Relaxed structures from a DFT study of an adlayer of MoCp on Mo(110)

They can include metastable forms and reference structures, such as a clean host or a free molecule. Learned potentials proposed many of the starting structures, and made any amorphous part.

A slab (C10H10Mo102), relaxed in rev-vdW-DF2 with the first 50 atoms held:
122
Lattice="13.6343 0 0 -4.5448 12.8545 0 0 0 25" pbc="T T F"
Mo 0 0 6
Mo 2.727 0 6
Mo 5.454 0 6
Mo 8.181 0 6
Mo 10.907 0 6
Mo -0.909 2.571 6
Mo 1.818 2.571 6
Mo 4.545 2.571 6
Mo 7.272 2.571 6
Mo 9.998 2.571 6
Mo -1.818 5.142 6
Mo 0.909 5.142 6
Mo 3.636 5.142 6
Mo 6.363 5.142 6
Mo 9.089 5.142 6
Mo -2.727 7.713 6
Mo 0 7.713 6
Mo 2.727 7.713 6
Mo 5.454 7.713 6
Mo 8.181 7.713 6
Mo -3.636 10.284 6
Mo -0.909 10.284 6
Mo 1.818 10.284 6
Mo 4.545 10.284 6
Mo 7.272 10.284 6
Mo 0.909 1.286 8.226
Mo 3.636 1.286 8.226
Mo 6.363 1.286 8.226
Mo 9.089 1.286 8.226
Mo 11.816 1.286 8.226
Mo 0 3.856 8.226
Mo 2.727 3.856 8.226
Mo 5.454 3.856 8.226
Mo 8.181 3.856 8.226
Mo 10.907 3.856 8.226
Mo -0.909 6.427 8.226
Mo 1.818 6.427 8.226
Mo 4.545 6.427 8.226
Mo 7.272 6.427 8.226
Mo 9.999 6.427 8.226
Mo -1.818 8.998 8.226
Mo 0.909 8.998 8.226
Mo 3.636 8.998 8.226
Mo 6.363 8.998 8.226
Mo 9.089 8.998 8.226
Mo -2.727 11.569 8.226
Mo 0 11.569 8.226
Mo 2.727 11.569 8.226
Mo 5.454 11.569 8.226
Mo 8.181 11.569 8.226
Mo 2.719 0.004 10.447
Mo 8.172 0.008 10.445
Mo 10.012 2.581 10.429
Mo 6.357 5.151 10.448
Mo 2.725 7.702 10.443
Mo 1.814 10.254 10.427
Mo 0.905 12.849 10.449
Mo 10.904 0.024 10.454
Mo -0.9 2.572 10.461
Mo 1.824 2.563 10.46
Mo 4.554 2.566 10.459
Mo 7.281 2.576 10.462
Mo -1.814 5.144 10.46
Mo 0.907 5.136 10.458
Mo 3.646 5.143 10.455
Mo 9.086 5.138 10.469
Mo -0.007 7.705 10.463
Mo 5.45 7.713 10.461
Mo 8.174 7.711 10.458
Mo 10.902 7.712 10.464
Mo -3.631 10.285 10.455
Mo -0.908 10.285 10.464
Mo 4.543 10.287 10.456
Mo 7.274 10.279 10.454
Mo 9.087 12.852 10.459
Mo 0.922 1.293 12.602
Mo 3.644 1.294 12.642
Mo 11.825 1.282 12.592
Mo 10.912 3.844 12.58
Mo 0.014 3.862 12.604
Mo 2.713 3.857 12.59
Mo 5.436 3.863 12.622
Mo 8.223 3.854 12.564
Mo -0.923 6.423 12.604
Mo 1.836 6.433 12.584
Mo 4.558 6.412 12.609
Mo 9.997 6.441 12.6
Mo 7.26 6.458 12.591
Mo -1.833 8.98 12.606
Mo 0.896 8.987 12.591
Mo 3.625 8.993 12.64
Mo 9.087 8.994 12.604
Mo -0.016 11.534 12.562
Mo -2.739 11.569 12.593
Mo 5.522 11.602 12.64
Mo 8.216 11.551 12.597
Mo 6.332 1.306 12.73
Mo 9.088 1.265 12.674
Mo 6.349 9.022 12.674
Mo 2.658 11.547 12.652
C 5.923 2.565 14.633
Mo 4.542 10.406 14.596
Mo 3.501 12.797 14.608
C 5.109 1.337 14.653
H 5.385 3.566 14.696
H 3.986 1.448 14.759
C 5.807 0.393 15.543
C 7.046 2.349 15.539
H 7.78 3.109 15.804
H 0.807 12.325 15.904
H 6.11 8.254 16.136
C 6.881 1.097 16.186
H 7.093 10.767 16.281
C 5.538 9.151 16.361
C 6.058 10.474 16.437
H 3.45 8.364 16.622
C 4.135 9.208 16.615
C 4.978 11.355 16.753
C 3.788 10.57 16.87
H 5.08 12.424 16.95
H 7.392 0.794 17.104
H 2.8 10.929 17.151

A slab (C15H15Mo103), relaxed in rev-vdW-DF2 with the first 50 atoms held:
133
Lattice="13.6343 0 0 -4.5448 12.8545 0 0 0 25" pbc="T T F"
Mo 0 0 6
Mo 2.727 0 6
Mo 5.454 0 6
Mo 8.181 0 6
Mo 10.907 0 6
Mo -0.909 2.571 6
Mo 1.818 2.571 6
Mo 4.545 2.571 6
Mo 7.272 2.571 6
Mo 9.998 2.571 6
Mo -1.818 5.142 6
Mo 0.909 5.142 6
Mo 3.636 5.142 6
Mo 6.363 5.142 6
Mo 9.089 5.142 6
Mo -2.727 7.713 6
Mo 0 7.713 6
Mo 2.727 7.713 6
Mo 5.454 7.713 6
Mo 8.181 7.713 6
Mo -3.636 10.284 6
Mo -0.909 10.284 6
Mo 1.818 10.284 6
Mo 4.545 10.284 6
Mo 7.272 10.284 6
Mo 0.909 1.286 8.226
Mo 3.636 1.286 8.226
Mo 6.363 1.286 8.226
Mo 9.089 1.286 8.226
Mo 11.816 1.286 8.226
Mo 0 3.856 8.226
Mo 2.727 3.856 8.226
Mo 5.454 3.856 8.226
Mo 8.181 3.856 8.226
Mo 10.907 3.856 8.226
Mo -0.909 6.427 8.226
Mo 1.818 6.427 8.226
Mo 4.545 6.427 8.226
Mo 7.272 6.427 8.226
Mo 9.999 6.427 8.226
Mo -1.818 8.998 8.226
Mo 0.909 8.998 8.226
Mo 3.636 8.998 8.226
Mo 6.363 8.998 8.226
Mo 9.089 8.998 8.226
Mo -2.727 11.569 8.226
Mo 0 11.569 8.226
Mo 2.727 11.569 8.226
Mo 5.454 11.569 8.226
Mo 8.181 11.569 8.226
Mo 0.008 0.001 10.446
Mo 8.179 0.019 10.438
Mo -0.903 2.572 10.446
Mo 0.909 5.149 10.443
Mo 9.099 5.165 10.439
Mo -0.005 7.704 10.442
Mo -0.92 10.255 10.44
Mo 7.274 10.282 10.449
Mo -1.818 12.842 10.441
Mo 0.896 12.848 10.441
Mo 10.9 0.004 10.457
Mo 1.837 2.567 10.458
Mo 4.556 2.567 10.485
Mo 7.288 2.6 10.461
Mo 9.998 2.587 10.461
Mo 3.657 5.129 10.469
Mo 6.376 5.142 10.471
Mo 11.813 5.141 10.459
Mo 2.724 7.708 10.456
Mo 5.449 7.708 10.459
Mo 8.173 7.717 10.464
Mo 10.898 7.717 10.466
Mo 1.819 10.275 10.457
Mo 4.551 10.28 10.461
Mo 9.994 10.286 10.46
Mo 6.382 1.218 12.643
Mo 0.903 1.286 12.573
Mo 11.852 1.291 12.558
Mo 0.005 3.858 12.59
Mo 2.685 3.888 12.589
Mo 10.937 3.888 12.568
Mo -0.886 6.444 12.585
Mo 1.826 6.425 12.595
Mo 7.256 6.422 12.609
Mo 9.99 6.432 12.577
Mo 4.527 6.46 12.582
Mo -1.835 9.005 12.588
Mo 6.356 8.999 12.598
Mo 9.076 8.994 12.61
Mo -0.055 11.543 12.625
Mo 5.506 11.54 12.591
Mo -2.747 11.575 12.594
Mo 2.801 11.577 12.647
Mo 8.18 11.564 12.593
Mo 9.11 1.325 12.695
Mo 8.176 3.905 12.657
Mo 0.896 9.012 12.652
Mo 3.627 9.026 12.687
Mo 3.618 1.264 12.754
Mo 5.495 3.811 12.802
C 3.801 3.023 14.411
H 10.101 1.06 14.485
Mo 5.415 0.082 14.595
Mo 1.766 10.439 14.62
H 2.901 3.686 14.65
Mo 7.252 2.516 14.807
C 3.612 1.644 15.032
C 9.303 1.609 15.094
C 5.056 3.592 15.07
H 10.063 3.751 15.111
H 2.59 1.28 15.197
H 5.063 4.665 15.297
C 9.397 2.991 15.521
C 8.467 0.921 16.043
H 0.215 8.146 16.043
H 3.701 12.713 16.005
C 4.578 1.496 16.117
C 5.427 2.678 16.143
H 2.913 8.014 16.144
C 0.885 8.96 16.304
C 2.308 8.89 16.364
C 0.495 10.288 16.648
C 8.581 3.143 16.676
C 2.802 10.171 16.742
H -0.527 10.653 16.715
H 3.849 10.434 16.872
C 1.681 11.041 16.918
H 4.319 0.957 17.035
C 8.035 1.868 17.001
H 5.779 3.086 17.093
H 8.414 4.071 17.219
H 1.716 12.066 17.286
H 7.368 1.659 17.834

A slab (C15H15Mo103), relaxed in rev-vdW-DF2 with the first 50 atoms held:
133
Lattice="13.6343 0 0 -4.5448 12.8545 0 0 0 25" pbc="T T F"
Mo 0 0 6
Mo 2.727 0 6
Mo 5.454 0 6
Mo 8.181 0 6
Mo 10.907 0 6
Mo -0.909 2.571 6
Mo 1.818 2.571 6
Mo 4.545 2.571 6
Mo 7.272 2.571 6
Mo 9.998 2.571 6
Mo -1.818 5.142 6
Mo 0.909 5.142 6
Mo 3.636 5.142 6
Mo 6.363 5.142 6
Mo 9.089 5.142 6
Mo -2.727 7.713 6
Mo 0 7.713 6
Mo 2.727 7.713 6
Mo 5.454 7.713 6
Mo 8.181 7.713 6
Mo -3.636 10.284 6
Mo -0.909 10.284 6
Mo 1.818 10.284 6
Mo 4.545 10.284 6
Mo 7.272 10.284 6
Mo 0.909 1.286 8.226
Mo 3.636 1.286 8.226
Mo 6.363 1.286 8.226
Mo 9.089 1.286 8.226
Mo 11.816 1.286 8.226
Mo 0 3.856 8.226
Mo 2.727 3.856 8.226
Mo 5.454 3.856 8.226
Mo 8.181 3.856 8.226
Mo 10.907 3.856 8.226
Mo -0.909 6.427 8.226
Mo 1.818 6.427 8.226
Mo 4.545 6.427 8.226
Mo 7.272 6.427 8.226
Mo 9.999 6.427 8.226
Mo -1.818 8.998 8.226
Mo 0.909 8.998 8.226
Mo 3.636 8.998 8.226
Mo 6.363 8.998 8.226
Mo 9.089 8.998 8.226
Mo -2.727 11.569 8.226
Mo 0 11.569 8.226
Mo 2.727 11.569 8.226
Mo 5.454 11.569 8.226
Mo 8.181 11.569 8.226
Mo 8.205 0.012 10.446
Mo 10.92 0.016 10.438
Mo 4.545 2.567 10.448
Mo 0.898 5.125 10.438
Mo -0.004 7.688 10.447
Mo -3.634 10.284 10.448
Mo 0.002 0 10.453
Mo -0.91 2.572 10.461
Mo 1.819 2.569 10.453
Mo 7.264 2.567 10.46
Mo 9.996 2.583 10.461
Mo 3.628 5.137 10.458
Mo 6.358 5.144 10.454
Mo 9.082 5.146 10.457
Mo 11.804 5.14 10.461
Mo -2.726 7.72 10.458
Mo 2.709 7.703 10.456
Mo 5.452 7.712 10.465
Mo 8.177 7.715 10.454
Mo -0.896 10.276 10.471
Mo 1.807 10.291 10.466
Mo 4.549 10.301 10.457
Mo 7.274 10.291 10.458
Mo -1.806 12.846 10.452
Mo 0.922 12.844 10.469
Mo 0.913 1.282 12.59
Mo 3.64 1.289 12.565
Mo 6.365 1.309 12.589
Mo 9.086 1.299 12.575
Mo 11.818 1.286 12.575
Mo 2.732 3.838 12.572
Mo 0.001 3.854 12.573
Mo 5.451 3.863 12.585
Mo 8.18 3.869 12.604
Mo 10.897 3.864 12.602
Mo -0.928 6.429 12.574
Mo 7.27 6.427 12.595
Mo 9.983 6.422 12.604
Mo -1.841 8.984 12.59
Mo 3.647 8.985 12.625
Mo 9.084 8.997 12.584
Mo -2.735 11.562 12.566
Mo 8.202 11.571 12.574
Mo 1.809 6.425 12.66
Mo 4.548 6.414 12.677
Mo 0.895 8.959 12.692
Mo 6.376 8.999 12.679
Mo 0.008 11.551 12.73
Mo 2.772 11.598 12.686
Mo 5.459 11.575 12.661
H -0.879 12.067 14.589
Mo 2.91 7.725 14.707
Mo 4.6 10.06 14.712
Mo 1.824 10.321 14.699
C -0.057 11.604 15.216
H 6.753 12.278 15.225
H 0.944 5.36 15.309
H 3.584 4.742 15.363
H 5.906 0.474 15.486
H 7.537 9.703 15.531
C 3.115 5.606 15.831
C 1.73 5.94 15.788
H -0.973 9.633 15.786
C 6.207 11.499 15.755
C 1.033 12.337 15.791
C 6.625 10.145 15.93
C -0.205 10.383 15.958
C 4.99 11.679 16.47
H 4.419 12.603 16.513
C 3.777 6.576 16.63
C 1.54 7.119 16.566
H 0.583 7.599 16.741
H 4.842 6.582 16.846
C 5.672 9.499 16.767
C 1.585 11.548 16.824
C 0.822 10.347 16.933
C 2.806 7.504 17.095
H 5.728 8.472 17.112
C 4.668 10.448 17.102
H 2.417 11.836 17.457
H 0.985 9.563 17.665
H 3.817 10.265 17.747
H 2.997 8.347 17.75

A slab (C15H15Mo103), relaxed in rev-vdW-DF2 with the first 50 atoms held:
133
Lattice="13.6343 0 0 -4.5448 12.8545 0 0 0 25" pbc="T T F"
Mo 0 0 6
Mo 2.727 0 6
Mo 5.454 0 6
Mo 8.181 0 6
Mo 10.907 0 6
Mo -0.909 2.571 6
Mo 1.818 2.571 6
Mo 4.545 2.571 6
Mo 7.272 2.571 6
Mo 9.998 2.571 6
Mo -1.818 5.142 6
Mo 0.909 5.142 6
Mo 3.636 5.142 6
Mo 6.363 5.142 6
Mo 9.089 5.142 6
Mo -2.727 7.713 6
Mo 0 7.713 6
Mo 2.727 7.713 6
Mo 5.454 7.713 6
Mo 8.181 7.713 6
Mo -3.636 10.284 6
Mo -0.909 10.284 6
Mo 1.818 10.284 6
Mo 4.545 10.284 6
Mo 7.272 10.284 6
Mo 0.909 1.286 8.226
Mo 3.636 1.286 8.226
Mo 6.363 1.286 8.226
Mo 9.089 1.286 8.226
Mo 11.816 1.286 8.226
Mo 0 3.856 8.226
Mo 2.727 3.856 8.226
Mo 5.454 3.856 8.226
Mo 8.181 3.856 8.226
Mo 10.907 3.856 8.226
Mo -0.909 6.427 8.226
Mo 1.818 6.427 8.226
Mo 4.545 6.427 8.226
Mo 7.272 6.427 8.226
Mo 9.999 6.427 8.226
Mo -1.818 8.998 8.226
Mo 0.909 8.998 8.226
Mo 3.636 8.998 8.226
Mo 6.363 8.998 8.226
Mo 9.089 8.998 8.226
Mo -2.727 11.569 8.226
Mo 0 11.569 8.226
Mo 2.727 11.569 8.226
Mo 5.454 11.569 8.226
Mo 8.181 11.569 8.226
Mo 0.012 0 10.442
Mo 8.185 0.023 10.427
Mo 7.289 2.588 10.436
Mo 0.906 5.144 10.445
Mo -1.822 5.153 10.449
Mo -0.92 10.253 10.446
Mo 7.275 10.281 10.45
Mo -1.817 12.84 10.441
Mo 0.888 12.848 10.427
Mo 10.902 0.005 10.463
Mo 1.835 2.563 10.462
Mo 4.546 2.575 10.473
Mo 10.011 2.578 10.47
Mo 12.712 2.58 10.463
Mo 3.646 5.13 10.475
Mo 6.367 5.147 10.455
Mo 9.12 5.157 10.453
Mo -0.004 7.704 10.455
Mo 2.723 7.712 10.465
Mo 5.443 7.707 10.459
Mo 8.169 7.716 10.462
Mo 10.896 7.716 10.47
Mo 1.817 10.278 10.459
Mo 4.552 10.284 10.454
Mo 9.997 10.283 10.459
Mo 6.391 1.24 12.573
Mo 11.867 1.236 12.602
Mo 0.893 1.282 12.573
Mo 0.018 3.857 12.566
Mo 2.681 3.885 12.617
Mo 8.148 3.9 12.614
Mo -0.894 6.439 12.578
Mo 1.829 6.423 12.604
Mo 4.52 6.448 12.597
Mo 7.242 6.438 12.602
Mo 9.974 6.429 12.584
Mo -1.834 9.01 12.596
Mo 6.34 8.996 12.6
Mo 9.075 8.994 12.613
Mo -0.05 11.538 12.63
Mo 5.51 11.538 12.59
Mo -2.745 11.575 12.592
Mo 2.816 11.595 12.623
Mo 8.186 11.551 12.598
Mo 3.641 1.267 12.742
Mo 10.874 3.874 12.716
Mo 0.892 9.014 12.671
Mo 3.608 9.02 12.684
Mo 9.139 1.311 12.751
Mo 5.446 3.83 12.785
C 3.821 2.96 14.448
C 10.733 2.02 14.482
Mo 7.277 2.486 14.546
Mo 5.48 0.121 14.626
Mo 1.768 10.51 14.627
H 11.609 1.326 14.694
H 2.974 3.67 14.716
C 3.553 1.578 15.045
C 10.923 3.409 14.966
C 9.427 1.543 15.093
C 5.148 3.411 15.058
H 11.908 3.879 15.072
H 2.52 1.233 15.16
H 9.372 0.508 15.445
H 5.182 4.443 15.435
C 9.851 3.744 15.816
C 5.525 2.346 16.039
C 8.98 2.64 15.979
C 4.479 1.355 16.14
H 3.283 8.305 16.159
H 4.361 10.776 16.268
H 9.763 4.689 16.353
C 2.749 9.223 16.39
C 3.316 10.529 16.438
H 0.64 8.514 16.677
C 1.355 9.332 16.664
C 2.271 11.451 16.755
H 8.405 2.488 16.899
H 6.117 2.592 16.93
C 1.055 10.708 16.904
H 2.402 12.519 16.944
H 4.216 0.834 17.063
H 0.085 11.107 17.19

A slab (C15H15Mo103), relaxed in rev-vdW-DF2 with the first 50 atoms held:
133
Lattice="13.6343 0 0 -4.5448 12.8545 0 0 0 25" pbc="T T F"
Mo 0 0 6
Mo 2.727 0 6
Mo 5.454 0 6
Mo 8.181 0 6
Mo 10.907 0 6
Mo -0.909 2.571 6
Mo 1.818 2.571 6
Mo 4.545 2.571 6
Mo 7.272 2.571 6
Mo 9.998 2.571 6
Mo -1.818 5.142 6
Mo 0.909 5.142 6
Mo 3.636 5.142 6
Mo 6.363 5.142 6
Mo 9.089 5.142 6
Mo -2.727 7.713 6
Mo 0 7.713 6
Mo 2.727 7.713 6
Mo 5.454 7.713 6
Mo 8.181 7.713 6
Mo -3.636 10.284 6
Mo -0.909 10.284 6
Mo 1.818 10.284 6
Mo 4.545 10.284 6
Mo 7.272 10.284 6
Mo 0.909 1.286 8.226
Mo 3.636 1.286 8.226
Mo 6.363 1.286 8.226
Mo 9.089 1.286 8.226
Mo 11.816 1.286 8.226
Mo 0 3.856 8.226
Mo 2.727 3.856 8.226
Mo 5.454 3.856 8.226
Mo 8.181 3.856 8.226
Mo 10.907 3.856 8.226
Mo -0.909 6.427 8.226
Mo 1.818 6.427 8.226
Mo 4.545 6.427 8.226
Mo 7.272 6.427 8.226
Mo 9.999 6.427 8.226
Mo -1.818 8.998 8.226
Mo 0.909 8.998 8.226
Mo 3.636 8.998 8.226
Mo 6.363 8.998 8.226
Mo 9.089 8.998 8.226
Mo -2.727 11.569 8.226
Mo 0 11.569 8.226
Mo 2.727 11.569 8.226
Mo 5.454 11.569 8.226
Mo 8.181 11.569 8.226
Mo 8.201 0.012 10.443
Mo 10.923 0.018 10.438
Mo 1.82 2.557 10.432
Mo 7.27 2.562 10.448
Mo 0.908 5.111 10.449
Mo -0.004 7.686 10.442
Mo -3.632 10.284 10.448
Mo 0.007 0.002 10.458
Mo -0.909 2.572 10.462
Mo 4.535 2.573 10.46
Mo 9.998 2.582 10.461
Mo 6.354 5.146 10.459
Mo 9.085 5.145 10.454
Mo 11.801 5.143 10.457
Mo 3.628 5.156 10.476
Mo -2.729 7.721 10.453
Mo 2.707 7.689 10.463
Mo 5.445 7.711 10.473
Mo 8.171 7.712 10.458
Mo -0.904 10.285 10.46
Mo 1.806 10.294 10.46
Mo 4.555 10.301 10.451
Mo 7.277 10.292 10.451
Mo -1.8 12.847 10.458
Mo 0.92 12.844 10.474
Mo 0.932 1.292 12.584
Mo 3.656 1.289 12.578
Mo 6.382 1.296 12.601
Mo 9.087 1.303 12.585
Mo 11.815 1.28 12.577
Mo -0.024 3.836 12.555
Mo 5.52 3.827 12.557
Mo 8.196 3.867 12.61
Mo 10.896 3.861 12.606
Mo -0.951 6.423 12.566
Mo 7.269 6.419 12.585
Mo 9.985 6.42 12.612
Mo -1.849 8.995 12.588
Mo 3.639 9 12.596
Mo 9.085 8.997 12.582
Mo -2.723 11.565 12.567
Mo 5.469 11.585 12.649
Mo 8.205 11.578 12.576
Mo 2.763 3.869 12.651
Mo 1.743 6.404 12.693
Mo 0.838 8.982 12.652
Mo 6.401 9.026 12.667
Mo 0.019 11.56 12.73
Mo 2.787 11.594 12.676
Mo 4.533 6.421 12.76
C 2.9 5.168 14.548
H 3.004 3.977 14.593
Mo 2.693 7.861 14.674
Mo 4.665 10.041 14.668
Mo 1.858 10.268 14.719
H -0.827 12.046 14.743
H 5.117 5.622 14.937
C 4.063 5.907 15.126
H 0.743 5.345 15.238
C 1.761 5.724 15.313
H 7.68 10.008 15.411
C -0.072 11.496 15.357
H 6.488 12.442 15.476
H -1.034 9.48 15.605
H 5.942 0.258 15.871
C -0.253 10.18 15.896
C 6.718 10.24 15.865
C 6.087 11.52 15.89
C 1.026 12.105 16.044
C 3.661 6.574 16.338
C 2.249 6.463 16.445
C 5.895 9.33 16.583
C 4.872 11.392 16.623
H 6.113 8.275 16.729
H 4.177 12.203 16.82
C 0.756 9.962 16.864
C 1.549 11.151 16.95
H 4.328 7.014 17.073
C 4.757 10.038 17.058
H 1.632 6.814 17.27
H 0.879 9.07 17.471
H 3.946 9.615 17.645
H 2.374 11.308 17.637

A slab (C20H20Mo104), relaxed in rev-vdW-DF2 with the first 50 atoms held:
144
Lattice="13.6343 0 0 -4.5448 12.8545 0 0 0 25" pbc="T T F"
Mo 0 0 6
Mo 2.727 0 6
Mo 5.454 0 6
Mo 8.181 0 6
Mo 10.907 0 6
Mo -0.909 2.571 6
Mo 1.818 2.571 6
Mo 4.545 2.571 6
Mo 7.272 2.571 6
Mo 9.998 2.571 6
Mo -1.818 5.142 6
Mo 0.909 5.142 6
Mo 3.636 5.142 6
Mo 6.363 5.142 6
Mo 9.089 5.142 6
Mo -2.727 7.713 6
Mo 0 7.713 6
Mo 2.727 7.713 6
Mo 5.454 7.713 6
Mo 8.181 7.713 6
Mo -3.636 10.284 6
Mo -0.909 10.284 6
Mo 1.818 10.284 6
Mo 4.545 10.284 6
Mo 7.272 10.284 6
Mo 0.909 1.286 8.226
Mo 3.636 1.286 8.226
Mo 6.363 1.286 8.226
Mo 9.089 1.286 8.226
Mo 11.816 1.286 8.226
Mo 0 3.856 8.226
Mo 2.727 3.856 8.226
Mo 5.454 3.856 8.226
Mo 8.181 3.856 8.226
Mo 10.907 3.856 8.226
Mo -0.909 6.427 8.226
Mo 1.818 6.427 8.226
Mo 4.545 6.427 8.226
Mo 7.272 6.427 8.226
Mo 9.999 6.427 8.226
Mo -1.818 8.998 8.226
Mo 0.909 8.998 8.226
Mo 3.636 8.998 8.226
Mo 6.363 8.998 8.226
Mo 9.089 8.998 8.226
Mo -2.727 11.569 8.226
Mo 0 11.569 8.226
Mo 2.727 11.569 8.226
Mo 5.454 11.569 8.226
Mo 8.181 11.569 8.226
Mo 10.918 0.014 10.447
Mo 0.91 5.109 10.443
Mo 9.084 5.144 10.447
Mo -0.003 7.7 10.443
Mo 8.169 7.72 10.45
Mo 10.896 7.711 10.431
Mo 7.271 10.316 10.447
Mo 9.994 10.28 10.445
Mo 0.01 0.006 10.458
Mo 5.459 0.007 10.451
Mo 1.819 2.558 10.451
Mo 4.536 2.579 10.479
Mo 7.264 2.569 10.46
Mo 9.997 2.572 10.452
Mo 12.722 2.565 10.463
Mo -1.811 5.137 10.454
Mo 3.61 5.138 10.465
Mo 6.347 5.143 10.466
Mo 2.72 7.711 10.454
Mo 5.462 7.726 10.462
Mo -0.896 10.277 10.453
Mo 1.837 10.291 10.471
Mo 4.568 10.292 10.457
Mo 3.648 12.849 10.476
Mo -1.803 12.851 10.457
Mo 10.02 6.419 12.535
Mo 0.937 1.293 12.585
Mo 3.646 1.276 12.597
Mo 6.358 1.287 12.593
Mo 9.085 1.296 12.585
Mo 11.799 1.28 12.578
Mo -0.008 3.833 12.572
Mo 8.174 3.829 12.567
Mo 10.887 3.844 12.598
Mo -0.903 6.375 12.555
Mo -1.863 9.01 12.582
Mo 9.101 9.02 12.574
Mo -0.002 11.539 12.644
Mo -2.729 11.587 12.586
Mo 2.773 11.566 12.639
Mo 8.203 11.586 12.574
Mo 2.735 3.893 12.71
Mo 5.428 3.858 12.654
Mo 1.767 6.4 12.668
Mo 4.582 6.432 12.665
Mo 7.296 6.44 12.699
Mo 0.83 9 12.698
Mo 3.614 8.982 12.694
Mo 6.418 9.036 12.675
Mo 5.461 11.541 12.712
H 8.311 5.877 14.395
C -0.528 8.932 14.506
H -1.663 9.067 14.619
C 0.282 10.161 14.644
Mo 2.569 7.867 14.692
H -0.279 11.149 14.696
Mo 3.577 5.429 14.799
Mo 5.637 7.603 14.768
Mo 4.529 10.111 14.803
C 7.597 6.466 15.078
H 6.017 12.827 15.11
H 8.607 8.479 15.233
H 1.386 3.24 15.268
C 0.107 7.935 15.383
H -0.35 6.968 15.592
C 7.871 7.773 15.618
C 1.252 9.913 15.699
C 5.518 12.066 15.711
C 2.112 3.841 15.814
H 3.402 12.806 15.795
H 3.919 2.513 15.865
H 6.37 4.781 15.858
C 6.681 5.814 15.966
C 4.145 12.075 16.108
C 3.436 3.441 16.161
C 1.057 8.606 16.22
H 1.805 10.713 16.165
H 7.204 10.698 16.23
C 6.156 10.96 16.345
C 1.864 5.111 16.418
H 0.916 5.636 16.402
C 7.097 7.922 16.788
C 4.001 4.461 16.969
C 6.344 6.738 16.993
C 3.953 10.988 17.002
C 3.035 5.495 17.135
C 5.181 10.299 17.145
H 1.47 8.224 17.157
H 4.987 4.43 17.422
H 7.123 8.781 17.446
H 3.047 10.736 17.545
H 3.154 6.391 17.739
H 5.661 6.565 17.82
H 5.32 9.445 17.796

A slab (C20H20Mo104), relaxed in rev-vdW-DF2 with the first 50 atoms held:
144
Lattice="13.6343 0 0 -4.5448 12.8545 0 0 0 25" pbc="T T F"
Mo 0 0 6
Mo 2.727 0 6
Mo 5.454 0 6
Mo 8.181 0 6
Mo 10.907 0 6
Mo -0.909 2.571 6
Mo 1.818 2.571 6
Mo 4.545 2.571 6
Mo 7.272 2.571 6
Mo 9.998 2.571 6
Mo -1.818 5.142 6
Mo 0.909 5.142 6
Mo 3.636 5.142 6
Mo 6.363 5.142 6
Mo 9.089 5.142 6
Mo -2.727 7.713 6
Mo 0 7.713 6
Mo 2.727 7.713 6
Mo 5.454 7.713 6
Mo 8.181 7.713 6
Mo -3.636 10.284 6
Mo -0.909 10.284 6
Mo 1.818 10.284 6
Mo 4.545 10.284 6
Mo 7.272 10.284 6
Mo 0.909 1.286 8.226
Mo 3.636 1.286 8.226
Mo 6.363 1.286 8.226
Mo 9.089 1.286 8.226
Mo 11.816 1.286 8.226
Mo 0 3.856 8.226
Mo 2.727 3.856 8.226
Mo 5.454 3.856 8.226
Mo 8.181 3.856 8.226
Mo 10.907 3.856 8.226
Mo -0.909 6.427 8.226
Mo 1.818 6.427 8.226
Mo 4.545 6.427 8.226
Mo 7.272 6.427 8.226
Mo 9.999 6.427 8.226
Mo -1.818 8.998 8.226
Mo 0.909 8.998 8.226
Mo 3.636 8.998 8.226
Mo 6.363 8.998 8.226
Mo 9.089 8.998 8.226
Mo -2.727 11.569 8.226
Mo 0 11.569 8.226
Mo 2.727 11.569 8.226
Mo 5.454 11.569 8.226
Mo 8.181 11.569 8.226
Mo 10.918 0.014 10.448
Mo 0.91 5.109 10.443
Mo 9.085 5.144 10.447
Mo -0.003 7.701 10.442
Mo 8.17 7.72 10.449
Mo 10.896 7.711 10.432
Mo 7.271 10.316 10.448
Mo 9.994 10.28 10.445
Mo 0.01 0.006 10.457
Mo 5.459 0.007 10.451
Mo 1.818 2.558 10.451
Mo 4.537 2.579 10.479
Mo 7.265 2.569 10.46
Mo 9.998 2.571 10.451
Mo 12.722 2.565 10.464
Mo -1.811 5.137 10.454
Mo 3.61 5.139 10.464
Mo 6.347 5.142 10.465
Mo 2.72 7.711 10.454
Mo 5.462 7.725 10.463
Mo -0.896 10.277 10.453
Mo 1.837 10.29 10.471
Mo 4.568 10.291 10.458
Mo 3.649 12.848 10.477
Mo -1.803 12.852 10.457
Mo 10.021 6.42 12.535
Mo 0.937 1.293 12.586
Mo 3.646 1.278 12.597
Mo 6.359 1.287 12.593
Mo 9.086 1.294 12.586
Mo 11.799 1.279 12.579
Mo -0.007 3.833 12.573
Mo 8.175 3.829 12.566
Mo 10.887 3.843 12.598
Mo -0.903 6.376 12.555
Mo -1.862 9.01 12.584
Mo 9.103 9.021 12.574
Mo -0.002 11.542 12.641
Mo -2.73 11.588 12.586
Mo 2.775 11.565 12.639
Mo 8.204 11.585 12.574
Mo 2.735 3.894 12.706
Mo 5.43 3.858 12.652
Mo 1.763 6.401 12.665
Mo 4.58 6.428 12.666
Mo 7.296 6.441 12.698
Mo 0.829 9.001 12.7
Mo 3.615 8.979 12.694
Mo 6.419 9.032 12.677
Mo 5.461 11.538 12.715
H 8.324 5.888 14.38
C -0.524 8.945 14.512
H -1.66 9.077 14.623
C 0.282 10.177 14.639
Mo 2.564 7.868 14.691
H -0.281 11.164 14.689
Mo 3.56 5.425 14.797
Mo 5.631 7.584 14.771
Mo 4.537 10.1 14.804
C 7.596 6.457 15.069
H 6.086 12.779 15.122
H 1.206 3.412 15.317
H 8.58 8.478 15.264
C 0.115 7.955 15.392
H -0.337 6.988 15.607
C 7.856 7.755 15.637
C 1.258 9.938 15.691
C 5.566 12.03 15.72
H 3.686 2.448 15.771
C 2.006 3.93 15.842
H 6.385 4.742 15.807
H 3.468 12.821 15.795
C 6.688 5.775 15.94
C 3.304 3.408 16.109
H 1.817 10.74 16.144
C 4.192 12.071 16.11
C 1.068 8.634 16.221
H 7.216 10.62 16.247
C 6.173 10.906 16.355
C 1.902 5.201 16.486
H 1.001 5.799 16.549
C 7.081 7.867 16.811
C 3.999 4.352 16.909
C 6.343 6.67 16.989
C 3.968 10.988 17.001
C 5.178 10.268 17.149
C 3.136 5.458 17.153
H 1.493 8.258 17.157
H 5.002 4.223 17.304
H 7.096 8.71 17.491
H 3.053 10.758 17.537
H 3.358 6.327 17.769
H 5.667 6.466 17.815
H 5.293 9.408 17.797
